Relaxed point defects in TlAl3Mo3O11 (P63mc)

Each is one defect in a periodic cell, named by the atoms that it adds and removes. Nearby atoms may have rearranged, and its site needn't be the most stable one. Unless it was free, the lattice is the bulk crystal's, which may come from another functional.

Al in place of one Tl atom (Al19Mo18O66Tl5, charge +2), loosely relaxed in r2SCAN:
108
Lattice="8.4106 4.8559 0 0 9.7117 0 0 0 13.9953" pbc="T T T"
Mo 1.543 7.345 0.003
Mo 6.871 12.199 0.002
O 0.001 6.347 1.065
O 5.621 6.465 1.052
O 2.79 11.319 1.051
O 0 1.573 1.161
O 4.182 4.042 1.219
O 2.802 6.4 1.212
O 1.362 8.901 1.216
O 4.227 8.898 1.219
O 5.608 11.257 1.211
O 7.048 13.756 1.215
O 1.303 4.048 1.292
O 7.107 8.905 1.292
Al 0 0.09 2.307
Al 2.891 4.849 2.293
Al 5.517 9.707 2.293
Al 8.41 9.625 2.38
O 1.295 5.539 3.382
O 7.111 10.391 3.384
O 1.269 0.8 3.522
O 2.78 3.456 3.543
O 7.139 5.653 3.52
O 5.629 8.313 3.541
Tl 5.612 3.311 3.569
O 4.035 5.635 3.554
Tl 2.797 8.153 3.569
O 0.003 8.375 3.564
O 4.376 10.494 3.553
Al 2.783 1.68 3.681
Al 5.627 6.536 3.679
Al 8.407 11.559 3.869
Al 0.001 0.12 4.837
Al 2.848 4.803 4.901
Al 5.562 9.66 4.9
O 2.805 1.63 5.549
O 5.604 6.486 5.547
O 8.409 11.353 5.597
O 4.206 4.045 5.919
O 1.432 4.082 5.925
O 7.043 4.076 5.925
O 2.778 6.432 5.899
O 8.409 6.482 5.939
O 1.363 8.934 5.931
O 4.201 8.898 5.912
O 6.974 8.939 5.933
O 5.632 11.289 5.899
Mo 1.539 2.365 6.994
Mo 0.001 5.01 7.01
Mo 5.625 5.021 7
Mo 1.27 7.215 7.025
Mo 4.335 7.193 7
Mo 6.867 7.218 6.995
Mo 2.788 9.875 7
Mo 4.076 12.049 7.003
Mo 7.14 12.073 7.024
O 5.61 3.239 8.103
O 2.8 8.094 8.101
O 8.408 8.103 8.125
O 1.375 0.801 8.217
O 2.821 3.271 8.21
O 4.174 5.639 8.211
O 1.435 5.652 8.227
O 7.039 5.656 8.217
O 0.001 8.134 8.238
O 5.59 8.127 8.211
O 4.24 10.493 8.209
O 6.979 10.509 8.229
Al 2.809 4.846 9.282
Al 0.001 9.709 9.283
Al 5.603 9.702 9.283
O 0.001 1.431 10.498
Al 0.002 3.21 10.508
O 1.547 4.103 10.508
O 4.08 4.107 10.533
O 2.814 6.298 10.53
Tl 0.001 6.461 10.497
Tl 5.615 6.457 10.517
O 1.267 8.958 10.531
O 4.332 8.963 10.533
O 6.865 8.958 10.508
O 5.597 11.155 10.53
Tl 2.799 11.313 10.518
O 7.146 13.814 10.532
Al 2.801 8.071 10.615
Al 5.613 12.927 10.615
Al 2.836 4.828 11.788
Al 0.001 9.677 11.791
Al 5.575 9.684 11.788
O 0.001 3.15 12.447
O 2.794 8.069 12.55
O 5.618 12.926 12.551
O 2.802 3.269 12.942
O 1.463 5.586 12.886
O 4.191 5.631 12.917
O 7.052 5.624 12.905
O 0.002 8.072 12.918
O 5.61 8.125 12.945
O 6.953 10.444 12.877
O 1.364 10.482 12.899
O 4.222 10.485 12.924
Mo 8.41 9.533 13.773
Mo 1.266 2.464 13.938
Mo 7.146 7.321 13.939
Mo 5.618 4.677 13.988
Mo 4.066 7.331 13.987
Mo 2.791 9.53 13.988
Mo 4.343 12.188 13.989

Al in place of one Tl atom (Al19Mo18O66Tl5, charge +1, atomic moments summing to 0.9 μB), loosely relaxed in r2SCAN:
108
Lattice="8.4106 4.8559 0 0 9.7117 0 0 0 13.9953" pbc="T T T"
O 0.001 6.342 1.073
O 5.615 6.458 1.064
O 2.796 11.314 1.061
O -0.001 1.586 1.209
O 4.19 4.042 1.225
O 2.811 6.401 1.218
O 1.36 8.889 1.219
O 4.22 8.897 1.225
O 5.6 11.259 1.215
O 7.051 13.745 1.22
O 1.32 4.044 1.335
O 7.088 8.904 1.331
Al 0.001 0.088 2.293
Al 2.884 4.838 2.273
Al 5.525 9.697 2.274
Al -0.001 4.744 2.394
O 1.296 5.533 3.405
O 7.11 10.385 3.406
O 1.273 0.79 3.528
Tl 5.613 3.306 3.547
O 2.788 3.45 3.545
O 4.031 5.63 3.549
O 7.136 5.642 3.527
Tl 2.796 8.148 3.546
O 5.622 8.307 3.544
O 4.38 10.488 3.548
O 0.003 8.372 3.565
Al 2.786 1.674 3.662
Al 5.624 6.53 3.661
Al 8.407 11.556 3.862
Al 0.001 0.117 4.828
Al 2.842 4.806 4.885
Al 5.568 9.663 4.884
O 2.807 1.629 5.54
O 5.603 6.485 5.54
O 8.409 11.357 5.594
O -0.001 1.625 5.932
O 4.201 4.049 5.916
O 1.431 4.082 5.921
O 7.044 4.076 5.924
O 2.777 6.433 5.896
O 1.363 8.935 5.93
O 4.205 8.903 5.908
O 6.975 8.94 5.927
O 5.632 11.29 5.897
Mo 1.543 2.364 6.986
Mo 0.001 5.015 7.006
Mo 5.623 5.022 6.994
Mo 1.268 7.217 7.023
Mo 4.335 7.196 6.993
Mo 6.868 7.219 6.988
Mo 2.789 9.879 6.994
Mo 4.073 12.05 6.996
Mo 7.142 12.073 7.022
O -0.001 3.248 8.108
O 5.608 3.24 8.088
O 2.8 8.098 8.086
O 1.374 0.803 8.212
O 2.82 3.273 8.206
O 4.173 5.641 8.205
O 1.437 5.653 8.224
O 7.039 5.658 8.211
O 0.001 8.137 8.237
O 5.592 8.128 8.205
O 4.24 10.496 8.203
O 6.978 10.509 8.226
Al 2.81 4.849 9.288
Al 0.001 9.711 9.29
Al 5.602 9.704 9.288
O 0 1.434 10.498
O 1.547 4.108 10.507
O 4.08 4.112 10.528
O 2.82 6.305 10.52
Tl 0.001 6.457 10.529
Tl 5.616 6.464 10.536
O 1.268 8.96 10.527
O 4.331 8.969 10.528
O 6.866 8.962 10.505
O 5.59 11.161 10.519
Tl 2.798 11.32 10.536
O 7.144 13.817 10.527
Al 0.002 3.214 10.555
Al 2.802 8.075 10.634
Al 5.611 12.931 10.633
Al 2.833 4.838 11.806
Al 0 9.674 11.808
Al 5.579 9.693 11.805
O 0 3.152 12.458
O 2.797 8.07 12.543
O 5.616 12.927 12.543
O 2.819 3.274 12.931
O 1.474 5.631 12.867
O 4.199 5.632 12.915
O 7.048 5.608 12.901
O 0.001 8.08 12.916
O 5.592 8.128 12.927
O 1.367 10.467 12.896
O 4.217 10.487 12.921
O 6.94 10.486 12.857
Mo 8.409 9.516 13.805
Mo 1.255 2.462 13.95
Mo 5.629 4.672 13.989
Mo 1.546 7.322 13.985
Mo 4.076 7.337 13.982
Mo 7.153 7.319 13.952
Mo 2.782 9.528 13.988
Mo 4.335 12.194 13.982
Mo 6.867 12.18 13.983

Al in place of one Mo atom (Al19Mo17O66Tl6, charge -1), loosely relaxed in r2SCAN:
108
Lattice="8.4106 4.8559 0 0 9.7117 0 0 0 13.9953" pbc="T T T"
Mo 4.056 7.355 0.003
Mo 6.873 12.236 0.001
Mo 7.104 7.451 0.073
Mo 8.314 9.547 0.072
O 2.821 11.321 1.022
O 0.068 1.643 1.064
O 1.414 3.975 1.064
O 5.601 6.492 1.14
O 8.393 11.328 1.137
O 4.187 4.066 1.208
O 7.051 4.084 1.214
O 2.792 6.422 1.213
O 1.377 8.908 1.208
O 4.217 8.918 1.222
O 5.6 11.314 1.221
O 6.904 8.965 1.307
Al 0.016 0.073 2.213
Al 2.748 4.807 2.212
Al 5.55 9.746 2.309
O 1.255 0.752 3.493
Tl 5.602 3.263 3.523
O 2.781 3.395 3.493
O 1.507 5.575 3.479
O 4.047 5.584 3.506
O 7.141 5.62 3.479
Tl 2.78 8.084 3.522
Tl 8.393 8.104 3.524
O 5.57 8.266 3.545
O 4.316 10.458 3.534
O 6.842 10.469 3.546
O 8.402 13.128 3.507
Al 2.786 1.629 3.622
Al 5.582 6.485 3.585
Al 8.389 11.348 3.588
Al 2.799 4.865 4.78
Al 8.401 4.857 4.78
Al 5.599 9.717 4.831
O 2.799 1.622 5.526
O 0.003 6.484 5.518
O 5.601 6.469 5.518
O 1.432 4.069 5.888
O 4.166 4.065 5.902
O 7.033 4.065 5.893
O 2.8 6.445 5.894
O 8.407 6.437 5.889
O 1.367 8.929 5.903
O 4.227 8.923 5.914
O 6.969 8.926 5.908
O 5.602 11.301 5.914
Mo 1.536 2.351 6.97
Mo 4.062 2.353 6.984
Mo 0.001 5.02 6.967
Mo 5.602 5.015 6.976
Mo 1.262 7.21 6.976
Mo 4.344 7.2 6.977
Mo 6.869 7.202 6.967
Mo 2.797 9.876 6.984
Mo 7.151 12.063 6.978
O 8.407 8.096 8.003
O 5.607 3.238 8.06
O 2.804 8.095 8.059
O 1.362 0.802 8.208
O 2.791 3.277 8.208
O 1.432 5.644 8.201
O 4.172 5.646 8.205
O 7.044 5.652 8.201
O 0.002 8.134 8.205
O 5.617 8.126 8.208
O 4.237 10.504 8.207
O 6.987 10.497 8.209
Al 0.003 0.009 9.309
Al 2.799 4.85 9.309
Al 5.627 9.701 9.294
O 4.074 4.113 10.528
O 7.152 4.133 10.528
O 2.802 6.309 10.528
Tl 0.017 6.471 10.54
Tl 5.618 6.463 10.54
O 1.28 8.984 10.528
O 4.356 8.971 10.522
O 5.624 11.167 10.522
O 0.01 1.471 10.576
O 1.537 4.114 10.576
O 6.912 8.959 10.601
Tl 2.809 11.327 10.551
Al 2.813 8.084 10.652
Al 5.62 12.948 10.652
Al 0.032 3.221 10.875
Al 5.605 9.714 11.837
Al 0.022 0.029 11.876
Al 2.791 4.824 11.877
O 5.628 3.252 12.528
O 2.802 8.069 12.528
O 0.19 3.129 12.747
O 2.843 3.231 12.932
O 4.174 5.647 12.918
O 1.402 5.655 12.919
O 7.019 5.672 12.919
O 0.001 8.131 12.917
O 5.595 8.128 12.906
O 1.429 10.491 12.932
O 4.259 10.491 12.911
O 6.975 10.515 12.906
Al 1.493 2.376 13.99
Mo 4.352 2.518 13.966
Mo 5.632 4.715 13.982
Mo 1.535 7.334 13.981
Mo 2.8 9.541 13.967

Tl in place of one O atom (Al18Mo18O65Tl7, charge +1), loosely relaxed in r2SCAN:
108
Lattice="8.4106 4.8559 0 0 9.7117 0 0 0 13.9953" pbc="T T T"
Mo 5.608 4.693 0.008
Mo 1.542 7.364 0.009
Mo 4.065 7.365 0.007
Mo 2.807 9.55 0.009
Mo 4.347 12.22 0.009
Mo 6.868 12.223 0.007
Mo 1.272 2.503 0.1
Mo 0.002 4.709 0.1
Mo 7.139 7.357 0.1
O 4.181 4.065 1.217
O 2.809 6.447 1.219
O 0 6.494 1.162
O 5.592 6.465 1.162
O 1.374 8.915 1.217
O 4.23 8.921 1.218
O 2.82 11.322 1.164
O 5.604 11.301 1.218
O 7.036 13.769 1.22
O 0 1.571 1.285
O 1.444 4.072 1.286
O 6.968 8.927 1.282
Al 2.822 4.867 2.283
Al 0.001 9.692 2.282
Al 5.592 9.722 2.281
Al 2.802 1.62 3.491
Tl 5.606 3.239 3.542
O 2.827 3.397 3.493
O 1.55 5.607 3.492
O 4.075 5.59 3.49
O 7.135 5.567 3.491
Al -0.001 6.474 3.497
Al 5.609 6.476 3.497
Tl 2.803 8.093 3.541
Tl 8.409 8.095 3.499
O 0.001 8.246 3.49
O 5.586 8.252 3.491
O 1.276 10.422 3.493
O 4.337 10.446 3.485
O 6.861 10.461 3.492
Al 2.845 4.881 4.765
Al 0 9.664 4.765
Al 5.562 9.738 4.761
O 0.002 6.523 5.456
O 5.57 6.452 5.456
O 2.848 11.306 5.454
O 0 1.563 5.744
O 1.45 4.074 5.743
O 6.952 8.936 5.75
O 4.182 4.074 5.885
O 2.815 6.443 5.88
O 1.369 8.909 5.884
O 4.222 8.927 5.875
O 5.594 11.304 5.875
O 7.041 13.765 5.878
Mo 1.521 2.357 6.762
Mo 6.894 7.223 6.773
Mo 8.406 9.847 6.768
Mo 4.06 2.357 6.939
Mo 5.617 5.023 6.94
Mo 1.266 7.194 6.94
Mo 4.357 7.209 6.938
Mo 2.793 9.875 6.939
Mo 7.146 12.049 6.937
O 5.606 3.24 8.014
O 2.805 8.093 8.015
O 1.332 0.811 8.128
O 2.767 3.298 8.127
O 1.437 5.604 8.131
O 7.08 5.666 8.133
O 5.648 8.152 8.137
O 6.979 10.458 8.135
O 4.21 5.666 8.19
O 0.002 8.09 8.187
O 4.207 10.522 8.18
Tl 0.016 3.229 8.769
Al 2.853 4.887 9.271
Al 5.563 9.737 9.27
Al 8.409 14.51 9.27
O 4.073 4.122 10.516
O 2.805 6.322 10.517
Tl 0.003 6.48 10.505
Tl 5.604 6.47 10.502
O 1.27 8.981 10.516
O 4.341 8.981 10.516
O 5.609 11.175 10.516
Tl 2.812 11.328 10.514
O 7.143 13.834 10.517
O 1.551 4.136 10.689
O 8.407 6.303 10.687
Al 2.806 8.094 10.661
O 6.865 8.985 10.679
Al 5.609 12.948 10.661
Al 0.003 3.236 11.058
Al 2.821 4.866 11.866
Al 0 9.692 11.866
Al 5.593 9.721 11.864
O 5.607 3.237 12.542
O 2.804 8.094 12.543
O 0 3.238 12.736
O 4.186 5.653 12.919
O 0.001 8.118 12.92
O 4.231 10.507 12.923
O 1.376 0.806 12.97
O 2.794 3.263 12.972
O 1.425 5.641 12.976
O 7.043 5.658 12.976
O 5.621 8.12 12.97
O 6.994 10.498 12.969

Tl in place of one O atom (Al18Mo18O65Tl7, charge +3), loosely relaxed in r2SCAN:
108
Lattice="8.4106 4.8559 0 0 9.7117 0 0 0 13.9953" pbc="T T T"
Mo 5.617 4.683 0.018
Mo 1.554 7.36 0.018
Mo 4.083 7.358 0.018
Mo 6.88 12.211 0.016
O 2.79 1.628 1.137
O 0.017 1.589 1.216
O 1.435 4.047 1.215
O 4.186 4.047 1.226
O 2.819 6.444 1.236
O 5.618 6.448 1.205
O 0.026 6.479 1.205
O 1.392 8.919 1.224
O 4.243 8.922 1.212
O 7.004 8.905 1.212
O 5.609 11.287 1.213
O 7.043 13.761 1.237
Al 2.828 4.863 2.275
Al 0.007 9.687 2.274
Al 5.636 9.694 2.295
Al 2.726 1.663 2.96
Al 5.613 6.415 3.199
Al 0.054 6.499 3.185
Tl 0.255 3.089 3.329
O 4.222 10.511 3.333
O 5.603 8.177 3.383
O 6.934 10.484 3.381
O 1.28 0.769 3.468
O 2.776 3.363 3.467
O 1.55 5.579 3.503
O 4.082 5.557 3.517
O 7.159 5.578 3.505
O 0.033 8.253 3.515
Tl 5.678 3.287 3.609
Tl 2.793 8.006 3.611
Al 2.803 4.866 4.834
Al 8.403 14.561 4.834
Tl 6.821 9.014 5.05
Al 4.363 10.43 5.028
O 0.024 6.469 5.629
O 5.624 6.455 5.626
O 2.865 11.295 5.626
O 1.41 4.066 5.95
O 2.81 6.451 5.946
O 8.4 6.457 5.95
O 4.129 8.951 5.947
O 5.526 11.37 5.949
O 7.033 13.763 5.945
O 4.141 4.066 5.973
O 1.353 8.948 5.973
Mo 1.508 2.368 7.033
Mo 5.582 4.995 7.02
Mo 1.267 7.236 7.021
Mo 4.337 7.175 7.046
Mo 7.171 12.08 7.048
Mo 0.085 5.056 7.121
Mo 6.881 7.112 7.117
Mo 4.02 2.403 7.152
Mo 2.733 9.885 7.152
O 0.016 3.229 8.175
O 5.595 3.242 8.154
O 2.794 8.101 8.154
O 5.625 8.166 8.193
O 6.955 10.472 8.197
O 1.321 0.818 8.297
O 2.756 3.304 8.297
O 7.02 5.602 8.286
O 1.465 5.689 8.288
O 4.166 5.661 8.26
O 4.216 10.516 8.307
O 8.395 12.988 8.261
Al 5.607 9.712 9.339
Al 2.817 4.873 9.376
Al 8.403 14.549 9.375
O 6.876 8.979 10.54
Tl 2.799 1.622 10.61
Al 0.006 3.235 10.611
O 1.54 4.135 10.578
O 4.08 4.126 10.572
O 2.817 6.319 10.585
O 8.403 6.311 10.578
Tl 0.004 6.475 10.606
Tl 5.611 6.472 10.603
O 1.271 8.972 10.572
O 4.349 8.973 10.559
O 5.618 11.172 10.559
O 7.151 13.826 10.585
Al 2.812 8.091 10.655
Al 5.614 12.945 10.653
Al 5.615 9.707 11.84
Al 2.811 4.859 11.864
Al 0.001 9.704 11.864
O 8.397 8.101 12.54
O 2.82 8.081 12.568
O 5.626 12.942 12.565
O 2.812 3.266 12.935
O 5.616 8.116 12.94
O 1.381 10.501 12.933
O 4.238 10.503 12.935
O 6.994 10.503 12.939
O 1.443 5.65 12.962
O 4.198 5.643 12.958
O 7.043 5.637 12.962
O 0.014 8.112 12.958
Mo 1.263 2.509 13.952
Mo 0.002 4.695 13.991
Mo 7.149 7.362 13.992
Mo 2.817 9.538 13.993
Mo 4.366 12.218 13.992

Tl in place of one O atom (Al18Mo18O65Tl7, charge -1), loosely relaxed in r2SCAN:
108
Lattice="8.4106 4.8559 0 0 9.7117 0 0 0 13.9953" pbc="T T T"
Mo 5.59 4.709 0.001
Mo 1.521 7.372 0.002
O 2.774 1.636 1.064
O 5.594 6.486 1.081
O 8.395 11.336 1.08
O 1.414 4.068 1.225
O 4.156 4.078 1.231
O 7.021 4.074 1.227
O 2.787 6.45 1.227
O 8.399 6.453 1.226
O 1.35 8.931 1.231
O 4.222 8.915 1.186
O 6.988 8.915 1.221
O 5.605 11.309 1.186
Al 5.612 9.709 2.103
Al 2.763 4.882 2.28
Al 8.368 4.878 2.279
O 4.148 10.555 3.232
O 1.186 0.754 3.515
Tl 5.576 3.343 3.501
O 2.743 3.452 3.516
O 1.488 5.614 3.519
O 4.044 5.627 3.526
O 7.097 5.616 3.519
Tl 2.696 8.068 3.501
O 5.514 8.325 3.483
O 6.761 10.487 3.483
O 8.363 13.108 3.526
Al 2.661 1.701 3.573
Tl 8.332 8.137 3.585
Al 5.572 6.528 3.665
Al 8.346 11.335 3.665
Al 5.196 9.95 4.439
Al 8.39 4.845 4.825
Al 2.802 4.88 4.824
O 2.772 1.637 5.481
O 0.067 6.432 5.546
O 5.677 6.437 5.546
O 4.141 8.979 5.706
O 5.508 11.35 5.707
O 0.034 1.544 5.93
O 1.482 4.055 5.93
O 4.16 4.067 5.887
O 2.863 6.439 5.899
O 1.364 8.932 5.885
O 7.069 13.725 5.899
Tl 6.242 9.346 6.532
Mo 4.054 2.341 6.947
Mo 2.804 9.887 6.948
Mo 1.572 2.33 7.005
Mo 5.616 4.936 6.97
Mo 4.405 7.128 7.008
Mo 1.337 7.236 6.969
Mo 7.245 12.045 7.008
Mo 0.245 5.06 7.111
Mo 6.955 6.968 7.11
O 2.866 8.111 8.028
O 5.622 12.886 8.028
O 4.377 10.422 8.112
O 0.086 3.187 8.169
O 2.847 3.253 8.253
O 7.019 5.496 8.348
O 4.233 5.623 8.28
O 1.555 5.741 8.346
O 0.051 8.092 8.278
O 1.411 10.476 8.252
O 5.645 8.012 8.426
O 7.1 10.529 8.429
Al 2.875 4.838 9.313
Al 0.052 9.659 9.313
Al 5.636 9.695 9.385
O 0.019 1.444 10.543
O 1.563 4.119 10.542
Tl 2.814 11.326 10.529
Al 0.019 3.226 10.608
O 4.096 4.106 10.556
O 2.853 6.312 10.573
Tl 0.026 6.465 10.587
Tl 5.629 6.457 10.586
O 1.296 8.968 10.556
O 4.339 8.992 10.575
O 6.884 8.974 10.604
O 5.596 11.17 10.575
O 7.175 13.798 10.574
Al 2.824 8.079 10.677
Al 5.63 12.939 10.678
Al 2.801 4.857 11.829
Al 8.408 4.858 11.829
Al 5.603 9.714 11.872
O 0.001 3.237 12.529
O 5.598 3.255 12.55
O 2.785 8.092 12.55
O 1.355 0.793 12.921
O 2.794 3.287 12.922
O 4.159 5.645 12.934
O 7.037 5.648 12.928
O 1.432 5.65 12.929
O 5.591 8.133 12.932
O 4.221 10.512 12.935
O 6.966 10.515 12.931
O 8.405 13 12.934
Mo 1.247 2.517 13.985
Mo 4.323 2.532 13.984
Mo 4.048 7.358 13.984
Mo 7.141 7.361 13.977
Mo 2.772 9.559 13.984
Mo 8.41 9.559 13.976
Mo 6.866 12.238 13.984

Tl in place of one O atom (Al18Mo18O65Tl7, charge +2, atomic moments summing to 0.9 μB), loosely relaxed in r2SCAN:
108
Lattice="8.4106 4.8559 0 0 9.7117 0 0 0 13.9953" pbc="T T T"
Mo 5.62 4.686 0.015
Mo 1.556 7.359 0.015
Mo 4.08 7.36 0.015
Mo 7.151 7.361 -0.001
Mo 6.881 12.211 0.015
O 2.791 1.626 1.13
O 0.017 1.589 1.218
O 1.436 4.048 1.217
O 4.188 4.05 1.224
O 2.819 6.441 1.235
O 5.617 6.449 1.202
O 0.028 6.479 1.203
O 1.39 8.916 1.223
O 4.242 8.923 1.213
O 6.997 8.91 1.212
O 5.608 11.288 1.212
O 7.046 13.762 1.235
Al 2.828 4.86 2.28
Al 0.009 9.688 2.28
Al 5.636 9.695 2.295
Al 2.728 1.662 2.955
Al 5.615 6.411 3.206
Al 0.058 6.5 3.2
O 4.224 10.511 3.336
Tl 0.252 3.092 3.352
O 5.597 8.171 3.368
O 6.936 10.492 3.367
O 1.286 0.766 3.463
O 2.782 3.359 3.463
O 1.555 5.577 3.504
O 4.084 5.552 3.514
O 7.162 5.576 3.505
O 0.038 8.254 3.513
Tl 5.68 3.29 3.629
Tl 2.793 8.003 3.629
Al 2.812 4.863 4.851
Al -0.001 9.7 4.851
Al 4.362 10.431 5.038
Tl 6.788 9.031 5.072
O 0.017 6.472 5.611
O 5.617 6.461 5.608
O 2.869 11.292 5.617
O 1.444 4.055 5.95
O 2.808 6.448 5.942
O 4.125 8.948 5.945
O 5.528 11.377 5.947
O 7.034 13.767 5.941
O 0.016 1.577 5.951
O 4.151 4.064 5.972
O 1.36 8.94 5.972
Mo 1.515 2.362 7.013
Mo 5.592 5.013 7.027
Mo 1.26 7.22 7.028
Mo 4.34 7.182 7.047
Mo 7.165 12.075 7.049
Mo 0.064 5.039 7.1
Mo 6.882 7.138 7.098
Mo 4.02 2.403 7.158
Mo 2.734 9.885 7.158
O 0.018 3.227 8.152
O 5.595 3.251 8.174
O 2.787 8.098 8.174
O 5.6 8.156 8.231
O 6.952 10.496 8.231
O 1.328 0.812 8.307
O 2.764 3.301 8.306
O 7.015 5.604 8.297
O 1.458 5.691 8.296
O 4.167 5.663 8.26
O 4.217 10.515 8.316
O 8.394 12.985 8.26
Al 5.609 9.71 9.334
Al 2.807 4.874 9.359
Al 8.396 14.557 9.358
O 6.878 8.978 10.549
Tl 2.799 1.622 10.604
Al 0.006 3.234 10.614
O 1.538 4.135 10.579
O 4.077 4.129 10.572
O 2.815 6.319 10.585
O 8.402 6.313 10.579
Tl 0.002 6.471 10.582
Tl 5.613 6.476 10.581
Al 2.809 8.092 10.628
O 1.266 8.973 10.572
O 4.347 8.976 10.568
O 5.615 11.172 10.568
Al 5.611 12.946 10.628
O 7.15 13.826 10.585
Al 5.614 9.708 11.836
Al 2.813 4.861 11.854
Al 0.001 9.702 11.853
O 8.398 8.101 12.541
O 2.818 8.08 12.561
O 5.626 12.944 12.561
O 2.812 3.27 12.937
O 5.616 8.118 12.942
O 1.379 10.498 12.936
O 4.239 10.502 12.937
O 6.993 10.502 12.941
O 1.445 5.648 12.961
O 4.195 5.644 12.959
O 7.046 5.637 12.961
O 0.014 8.114 12.959
Mo 1.26 2.51 13.955
Mo 0.004 4.694 13.993
Mo 2.816 9.534 13.989
Mo 4.365 12.219 13.989

Mo in place of one O atom (Al18Mo19O65Tl6, charge +2), loosely relaxed in r2SCAN:
108
Lattice="8.4106 4.8559 0 0 9.7117 0 0 0 13.9953" pbc="T T T"
Mo 1.262 2.493 0.005
Mo 0.002 4.679 0
Mo 1.564 7.339 0.006
Mo 7.148 7.345 0.006
Mo 6.846 12.198 0.004
O 0 6.455 1.084
O 5.613 6.46 1.072
O 2.798 11.317 1.069
O 0 1.57 1.222
O 1.436 4.055 1.208
O 4.173 4.056 1.195
O 2.82 6.423 1.2
O 1.366 8.901 1.191
O 4.238 8.913 1.198
O 6.975 8.911 1.205
O 5.591 11.279 1.2
O 7.045 13.756 1.195
Al 2.812 4.846 2.283
Al 0.001 9.701 2.282
Al 5.601 9.703 2.282
Tl 0 3.236 3.484
O 2.827 3.392 3.502
O 1.547 5.59 3.495
O 4.086 5.587 3.51
O 7.145 5.585 3.513
Tl 2.798 8.085 3.529
O 5.585 8.249 3.501
O 0.001 8.255 3.489
O 1.266 10.44 3.514
O 4.325 10.444 3.51
O 6.864 10.446 3.497
Tl 5.612 12.941 3.529
Al 2.794 1.623 3.614
Al -0.001 6.478 3.56
Al 5.615 6.479 3.608
Al -0.001 0 4.79
Al 2.851 4.871 4.786
Al 5.558 9.726 4.786
O 2.78 1.624 5.524
O 0.002 6.534 5.456
O 5.632 6.479 5.522
O 1.485 4.035 5.808
O 6.921 8.892 5.814
O 0 1.598 5.889
O 4.2 4.077 5.913
O 2.829 6.441 5.898
O 1.34 8.921 5.915
O 4.204 8.929 5.904
O 5.581 11.296 5.901
O 7.062 13.771 5.907
Mo 8.408 9.749 6.732
Mo 1.238 7.209 6.948
Mo 7.176 12.065 6.948
Mo 1.512 2.369 6.955
Mo 4.064 2.356 6.96
Mo 5.64 5.025 6.969
Mo 4.352 7.21 6.956
Mo 6.897 7.228 6.952
Mo 2.767 9.881 6.969
O 2.79 8.092 8.031
O 5.623 12.946 8.037
O 1.344 0.806 8.21
O 2.818 3.278 8.197
O 1.565 5.605 8.171
O 4.247 5.662 8.214
O 7.066 5.66 8.206
O 0 8.075 8.242
O 5.592 8.137 8.195
O 4.158 10.517 8.215
O 6.843 10.46 8.177
Mo 0.002 4.674 9.058
Al 2.956 4.852 9.243
Al 5.455 9.711 9.242
Al 8.409 14.513 9.26
O 1.474 4.074 10.441
O 6.942 8.928 10.439
O 4.058 4.089 10.535
O 2.807 6.269 10.522
Tl 5.617 6.432 10.525
O 1.265 8.88 10.529
O 4.355 8.947 10.535
O 5.605 11.125 10.524
Tl 2.795 11.286 10.522
O 7.149 13.736 10.529
O 0 1.313 10.572
Al 5.584 12.901 10.648
Al 2.831 8.045 10.651
Al 0.003 3.01 10.809
Tl 0.004 6.742 10.777
Al 2.842 4.866 11.849
Al 0.002 9.677 11.864
Al 5.569 9.724 11.85
O 2.809 8.068 12.53
O 5.603 12.924 12.529
O 0 3.211 12.558
O 2.788 3.263 12.888
O 1.426 5.633 12.883
O 4.199 5.646 12.898
O 7.044 5.628 12.916
O 0.001 8.067 12.866
O 5.624 8.118 12.887
O 1.372 10.487 12.912
O 4.216 10.5 12.901
O 6.99 10.49 12.879
Mo 4.334 2.502 13.979
Mo 5.611 4.677 13.982
Mo 4.078 7.359 13.98
Mo 2.804 9.533 13.982
